Relaxed structures: amorphous Sn68In16Zn16 oxide

A learned potential made each cell by melting and quenching, and DFT then relaxed it at 0 K.

A cell of the glass, with its volume free (In6O65Sn25Zn6), relaxed in r2SCAN+rVV10:
102
Lattice="10.9041 0 0 0 10.9041 0 0 0 10.9041" pbc="T T T"
O 2.963 0.328 0.094
O 0.4 5.798 0.067
Zn 8.955 9.871 0.291
Sn 1.217 1.543 0.627
O 0.102 10.771 0.587
Sn 5.901 8.554 0.693
Sn 2.335 5.613 0.779
O 10.111 8.142 0.794
O 6.951 4.335 1.325
O 10.616 2.901 1.354
O 5.613 10.4 1.377
O 7.382 7.004 1.489
O 4.08 4.916 1.646
O 8.287 1.551 1.735
O 2.231 7.414 1.712
In 0.859 9.188 1.825
Sn 3.934 0.31 1.934
Sn 8.724 3.51 2.11
Sn 5.812 5.806 2.129
O 8.38 9.462 2.148
O 2.298 1.566 2.291
O 1.527 4.665 2.404
Sn 9.04 7.475 2.445
O 5.021 7.686 2.386
O 9.563 5.316 2.543
In 3.219 3.359 2.705
O 4.856 1.96 2.841
O 2.808 9.756 2.761
Sn 8.846 0.168 3.235
O 10.886 7.557 3.329
O 10.89 10.549 3.258
Sn 3.313 7.923 3.405
Sn 0.395 5.559 3.776
O 7.627 3.228 3.862
O 6.99 0.336 4.082
O 5.633 5.627 4.116
O 2.6 6.267 4.346
O 8.308 7.1 4.26
Sn 5.891 1.915 4.619
O 9.646 1.411 4.718
O 2.983 3.547 4.7
O 10.689 3.807 4.701
O 9.138 9.751 4.959
Zn 1.295 2.697 5.16
O 1.739 0.805 5.44
Sn 3.997 5.1 5.447
Zn 9.818 7.934 5.373
O 3.274 8.48 5.385
O 6.096 8.467 5.364
Sn 0.038 10.687 5.368
Sn 8.852 3.135 5.462
Zn 7.3 9.94 5.479
O 4.571 0.781 5.607
Sn 6.948 6.535 5.59
O 0.134 6.251 5.694
O 5.369 3.591 5.842
O 0.572 8.881 6.082
O 8.152 4.91 6.21
O 7.161 1.96 6.371
O 5.196 6.249 6.616
Sn 1.756 7.334 6.608
Sn 4.734 8.866 6.757
O 8.43 7.392 6.885
Sn 3.162 1.085 7.007
O 2.702 5.503 6.968
O 1.834 2.694 7.121
O 10.249 0.409 7.292
O 9.239 2.837 7.439
In 9.767 5.641 7.438
O 7.467 10.162 7.424
Sn 5.957 3.123 7.743
Zn 0.128 2.306 7.799
Sn 8.317 0.99 7.89
O 4.38 10.477 7.931
O 3.193 8.086 7.955
O 0.453 6.908 8.124
O 4.093 2.606 8.219
O 5.947 8.047 8.21
O 1.943 0.064 8.355
Sn 7.87 8.477 8.504
In 2.439 4.083 8.584
O 0.191 4.341 8.552
O 6.188 4.799 8.812
In 4.644 6.636 8.975
O 6.933 1.979 9.064
O 9.74 8.93 9.063
In 0.062 10.63 9.24
O 8.76 6.423 9.418
Sn 3.104 9.733 9.469
O 0.295 1.921 9.746
O 8.915 0.436 9.771
O 3.03 5.697 9.796
Sn 10.821 7.461 9.929
O 1.356 8.893 10.127
Sn 7.38 5.284 10.376
O 4.27 8.481 10.434
O 7.373 9.021 10.376
Sn 10.77 3.885 10.467
O 8.745 3.774 10.643
Zn 7.888 1.748 10.754
O 1.962 3.532 10.838
O 5.744 6.418 10.826

A cell of the glass, with its volume free (In6O65Sn25Zn6), relaxed in r2SCAN+rVV10:
102
Lattice="10.8275 0 0 0 10.8275 0 0 0 10.8275" pbc="T T T"
O 6.018 3.447 0.118
O 8.667 3.116 0.396
O 5.531 5.834 0.545
Zn 1.264 1.24 0.577
O 3.739 8.082 0.711
O 10.318 0.314 0.897
In 1.725 7.698 0.866
O 4.888 0.55 1.179
O 6.681 8.522 1.194
O 7.467 0.676 1.328
O 3.291 3.54 1.315
O 8.656 5.72 1.406
O 9.854 8.509 1.433
O 0.033 2.793 1.6
Sn 10.437 4.788 1.757
Sn 9.042 1.796 1.942
Sn 5.111 7.227 1.927
O 0.718 6.423 2.021
O 2.149 1.191 2.232
Sn 8.316 7.61 2.294
O 1.693 9.31 2.255
Sn 4.014 2.025 2.366
Sn 10.65 9.904 2.615
Sn 6.235 10.455 2.748
O 4.845 8.929 3.039
O 5.562 3.145 3.121
O 3.974 5.963 3.104
O 6.667 6.742 3.081
O 8.606 3.237 3.226
O 8.025 9.488 3.253
O 10.286 0.921 3.393
Zn 2.014 5.807 3.372
Sn 1.037 2.37 3.485
O 0.677 4.364 3.45
O 4.548 0.522 3.764
In 3.04 9.516 3.946
O 3.069 2.895 4.037
O 7.248 0.816 4.214
O 8.966 6.966 4.208
Sn 4.564 4.491 4.431
Sn 7.129 2.836 4.486
O 1.784 7.48 4.537
O 10.402 9.36 4.542
O 1.983 0.258 4.827
O 6.586 4.785 4.789
Sn 6.974 6.722 5.072
O 2.755 5.113 5.256
Sn 8.208 9.873 5.298
O 0.578 2.502 5.434
Sn 10.644 7.519 5.387
O 6.633 8.615 5.43
In 3.619 1.383 5.516
O 5.226 2.87 5.757
O 10.599 5.465 5.827
Zn 0.371 0.476 5.861
O 3.833 8.927 5.959
O 4.921 6.288 6.05
O 9.338 0.418 6.229
Sn 2.996 7.045 6.189
O 8.205 3.04 6.304
Sn 1.345 4.114 6.344
O 9.209 8.43 6.563
O 6.875 10.698 6.813
O 7.672 6.1 6.922
O 1.256 8.046 6.933
O 2.755 2.807 7.108
Sn 9.145 4.718 7.137
O 4.074 0.59 7.437
Sn 5.2 9.674 7.429
Sn 8.099 1.335 7.49
O 2.122 5.634 7.6
O 1.161 0.17 7.685
In 4.977 3.043 7.82
O 10.8 3.739 7.856
Zn 5.671 6.354 7.973
O 6.32 8.135 8.142
Sn 8.467 7.596 8.23
O 10.039 6.339 8.261
Sn 1.761 9.262 8.429
Sn 2.442 1.475 8.64
O 6.615 2.046 8.556
O 3.678 8.779 8.633
O 4.926 4.866 8.77
O 8.406 4.13 8.942
O 9.292 1.259 9.099
Sn 0.974 5.967 9.21
O 8.539 9.231 9.32
O 3.947 2.423 9.607
O 5.761 10.344 9.582
Sn 10.037 3.072 9.69
O 1.065 2.306 9.84
O 7.528 6.647 9.776
O 0.936 7.988 9.769
O 2.26 10.687 10.043
Zn 6.81 8.68 10.136
Zn 9.515 10.428 10.23
In 6.256 1.433 10.508
O 10.741 4.828 10.52
O 2.548 5.781 10.46
Sn 4.151 4.458 10.637
Sn 7.427 4.874 10.726
In 4.069 9.875 10.659

A cell of the glass, with its volume free (In6O65Sn25Zn6), relaxed in r2SCAN+rVV10:
102
Lattice="10.8829 0 0 0 10.8829 0 0 0 10.8829" pbc="T T T"
O 9.792 8.583 0.075
O 6.827 4.373 0.19
O 4.567 1.786 0.336
O 3.958 9.182 0.307
Sn 3.233 5.279 0.414
O 2.104 3.596 0.666
O 5.147 6.668 0.676
O 7.434 1.479 0.791
Sn 9.558 6.728 0.957
O 6.958 9.304 0.956
O 2.604 0.751 1.448
In 8.325 3.379 1.465
O 2.245 6.595 1.489
Sn 5.177 8.447 1.73
Sn 10.374 9.811 1.702
O 4.325 4.318 1.792
O 1.168 8.825 1.859
Sn 3.335 2.564 1.98
Sn 7.127 0.106 2.231
O 8.981 5.32 2.168
Zn 5.96 5.353 2.153
O 5.234 10.455 2.518
O 9.37 8.004 2.599
Zn 2.558 10.202 2.716
O 9.072 10.866 2.658
O 9.904 2.94 2.82
O 6.956 3.925 2.948
O 6.237 7.131 3.142
O 3.691 8.541 3.141
In 1.869 7.364 3.472
O 0.766 10.809 3.517
Zn 0.197 1.757 3.646
O 4.65 2.276 3.554
O 2.085 2.793 3.73
O 0.623 5.572 3.716
O 7.299 1.213 3.983
Sn 9.75 4.563 3.952
O 7.118 9.567 4.045
Sn 8.06 7.748 4.219
O 3.191 5.908 4.37
Sn 6.436 2.943 4.564
In 5.027 9.836 4.586
O 3.164 10.807 4.657
O 9.025 6.11 4.964
Sn 3.391 1.878 5.113
Sn 1.791 4.645 5.077
In 4.982 6.508 5.206
Sn 8.345 10.803 5.233
O 8.334 3.572 5.334
O 1.199 8.44 5.278
O 10.15 0.92 5.406
O 0.078 3.522 5.406
O 9.197 9.007 5.474
Sn 1.121 10.44 5.534
O 5.949 4.599 5.641
O 5.299 1.787 5.921
O 6.899 7.167 5.868
O 4.393 8.409 5.893
O 3.159 3.625 6.215
O 1.934 1.272 6.453
O 6.173 10.205 6.616
O 7.918 1.265 6.712
Sn 9.613 2.515 6.656
Sn 7.914 5.543 6.666
O 1.246 5.729 6.724
Zn 10.432 8.175 6.839
O 4.237 6.188 7.268
Zn 4.931 4.372 7.371
O 0.318 9.989 7.362
Sn 6.065 1.072 7.666
O 9.317 4.256 7.651
O 9.162 6.828 7.71
Sn 5.038 8.942 7.749
Sn 2.486 6.974 7.766
In 2.424 2.785 8.028
O 6.68 5.087 8.214
O 4.659 2.611 8.34
O 3.172 8.748 8.297
O 10.144 1.551 8.426
Sn 10.678 5.615 8.45
O 0.652 7.492 8.479
O 1.02 4.018 8.855
O 4.905 10.756 8.91
O 6.265 7.986 9.043
Sn 0.544 0.083 9.066
O 7.1 2.136 9.068
O 8.063 10.467 9.137
O 2.153 1.293 9.378
O 2.646 6.409 9.744
O 4.571 4.709 9.818
Sn 6.211 6.038 9.897
Sn 8.745 1.319 10.003
Sn 7.873 8.805 10.108
Sn 5.656 3.015 10.161
O 1.706 9.918 10.238
Sn 3.473 0.145 10.497
O 10.615 5.654 10.544
O 9.504 3.018 10.702
Zn 0.395 3.658 10.717
O 7.899 6.861 10.664
O 10.304 0.253 10.841
In 2.05 8.05 10.85

A cell of the glass, with its volume free (In6O64Sn25Zn5), relaxed in r2SCAN+rVV10:
100
Lattice="10.9211 0 0 0 10.9211 0 0 0 10.9211" pbc="T T T"
Sn 0.334 9.531 0.148
O 10.887 6.631 0.271
O 3.74 10.288 0.401
O 6.053 9.12 0.484
Sn 8.531 2.095 0.648
In 2.77 1.17 0.818
O 8.233 4.212 0.771
Sn 2.019 6.908 0.855
O 1.551 4.814 1.13
O 0.916 0.244 1.15
O 10.42 2.606 1.162
In 10.225 4.805 1.213
O 9.569 9.244 1.337
Zn 7.777 10.051 1.327
Sn 5.542 3.796 1.622
O 4.358 2.085 1.896
O 6.895 2.351 1.929
O 3.712 7.501 1.853
O 1.048 8.35 1.943
Sn 4.653 9.336 2.041
O 9.286 6.366 2.239
O 3.849 4.627 2.346
O 8.884 0.87 2.452
O 6.159 5.517 2.49
Sn 10.883 1.237 2.671
O 1.871 2.155 2.712
Sn 10.159 8.036 2.808
O 6.41 10.405 2.827
Sn 1.97 4.235 3.111
O 3.34 10.605 3.092
O 10.897 4.355 3.249
Zn 7.773 5.978 3.283
Sn 4.461 6.301 3.448
O 5.435 8.103 3.549
Sn 7.275 1.368 3.652
Sn 3.674 1.707 3.756
O 2.39 6.06 3.896
O 8.395 8.203 3.902
O 0.223 10.437 3.878
O 10.528 1.992 4.548
O 5.487 1.625 4.6
O 7.915 3.004 4.632
O 10.778 7.425 4.648
Sn 6.786 9.218 4.602
O 2.99 3.436 4.745
Sn 2 10.156 4.794
Sn 9.796 3.905 4.858
O 8.595 5.547 4.984
O 2.688 8.397 5.02
O 7.898 10.907 4.972
O 5.078 5.408 5.157
O 3.111 0.768 5.448
Sn 1.518 6.874 5.596
In 9.831 0.336 5.691
Sn 9.017 7.33 5.831
O 0.563 4.964 5.88
O 5.322 9.782 5.883
O 7.076 7.842 6.128
Sn 3.881 4.444 6.389
O 9.664 9.133 6.398
Sn 4.976 0.713 6.455
Zn 7.466 3.089 6.606
O 1.001 10.859 6.555
O 9.438 3.338 6.777
O 2.961 6.228 6.844
O 4.251 2.507 7.08
O 6.715 1.362 7.189
Zn 5.715 8.424 7.318
O 1.225 8.102 7.429
O 9.681 6.381 7.48
Sn 10.786 4.444 7.717
O 9.59 0.398 7.787
Sn 10.864 9.678 7.912
O 3.805 0.058 8.077
O 6.572 4.066 8.066
In 1.993 1.174 8.153
O 1.203 3.076 8.319
O 3.894 4.487 8.44
Sn 2.618 7.248 8.673
O 4.367 8.289 8.714
In 7.79 0.564 8.819
O 1.019 5.784 8.825
O 6.642 9.566 8.79
Sn 5.062 2.881 8.993
Sn 9.989 6.73 9.444
O 0.951 10.69 9.379
O 9.734 4.663 9.482
O 9.998 8.748 9.522
O 8.12 2.526 9.647
Sn 7.67 4.497 9.74
Sn 4.859 10.162 9.656
O 5.692 1.122 9.782
In 2.263 4.267 9.844
O 7.925 6.552 9.81
O 3.114 2.318 10.028
Zn 6.967 8.091 10.097
O 3.176 6.123 10.309
O 1.84 8.351 10.309
O 5.718 4.046 10.589
O 8.397 0.235 10.808
